Relaxed structures: Al0.4375Ga0.5625As0.0625Sb0.9375/GaSb on GaSb(001)

Each layer is strained to the substrate's lattice, and an alloy is one quasirandom cell.

A superlattice of the two layers (Al12As2Ga36Sb46), relaxed in r2SCAN:
96
Lattice="8.6394 0 0 0 8.6394 0 0 0 36.6281" pbc="T T T"
Ga 0 4.323 0.745
Ga 4.32 4.359 0.79
Al 0 8.636 0.755
Al 4.32 8.612 0.801
Sb 2.139 4.347 2.304
Sb 6.501 4.342 2.303
Sb 2.137 8.612 2.326
Sb 6.502 8.608 2.327
Al 2.152 2.167 3.815
Al 6.485 2.163 3.821
Al 2.043 6.471 3.913
Ga 6.571 6.464 3.896
Sb 4.325 6.477 5.341
As 8.626 6.471 5.347
Sb 0 2.17 5.359
Sb 4.318 2.161 5.353
Ga 8.634 4.421 6.802
Al 8.633 8.526 6.783
Ga 4.323 4.327 6.868
Ga 4.324 8.63 6.873
Sb 2.146 4.343 8.357
Sb 6.491 4.338 8.368
Sb 2.145 8.611 8.363
Sb 6.491 8.624 8.376
Al 2.152 2.162 9.889
Ga 6.496 2.168 9.892
Ga 2.166 6.471 9.909
Ga 6.474 6.475 9.913
Sb 4.332 2.168 11.446
Sb 8.635 2.164 11.439
Sb 0.001 6.473 11.427
Sb 4.32 6.472 11.437
Ga 4.324 4.339 12.991
Ga 8.637 4.324 12.959
Al 4.325 8.62 12.996
Al 8.637 8.634 12.971
Sb 2.142 4.339 14.509
Sb 6.5 4.339 14.515
Sb 2.145 8.614 14.527
Sb 6.497 8.606 14.536
Al 2.156 2.162 16.023
Al 6.483 2.159 16.03
Al 2.044 6.472 16.112
Ga 6.575 6.465 16.107
Sb 4.322 6.474 17.546
As 8.632 6.476 17.547
Sb 0.002 2.163 17.563
Sb 4.319 2.164 17.564
Ga 8.638 4.424 18.997
Ga 8.637 8.536 18.991
Ga 4.323 4.33 19.082
Ga 4.323 8.628 19.073
Sb 2.14 4.346 20.565
Sb 6.501 4.344 20.569
Sb 2.141 8.614 20.56
Sb 6.5 8.617 20.564
Ga 2.132 2.159 22.067
Ga 6.51 2.16 22.072
Ga 2.159 6.481 22.117
Ga 6.484 6.482 22.117
Sb 0.002 2.16 23.634
Sb 4.32 2.161 23.58
Sb 0.001 6.481 23.644
Sb 4.321 6.481 23.634
Ga 4.32 0.013 25.141
Ga 4.32 4.309 25.141
Ga 0.001 0.003 25.164
Ga 0.001 4.319 25.164
Sb 2.166 0.006 26.681
Sb 6.476 0.006 26.681
Sb 2.166 4.318 26.683
Sb 6.476 4.317 26.682
Ga 2.162 2.161 28.214
Ga 6.48 2.161 28.214
Ga 2.164 6.483 28.209
Ga 6.478 6.483 28.209
Sb 0.001 2.159 29.74
Sb 4.321 2.159 29.74
Sb 0.001 6.483 29.742
Sb 4.321 6.483 29.74
Ga 0.001 0.005 31.278
Ga 4.32 0.002 31.271
Ga 0 4.318 31.269
Ga 4.32 4.32 31.261
Sb 2.165 0.007 32.806
Sb 6.475 0.007 32.806
Sb 2.165 4.316 32.793
Sb 6.475 4.317 32.792
Ga 2.175 2.17 34.342
Ga 6.464 2.17 34.339
Ga 2.161 6.473 34.317
Ga 6.479 6.474 34.317
Sb 8.637 2.168 35.849
Sb 0 6.473 35.839
Sb 4.319 6.479 35.846
Sb 4.321 2.172 35.909
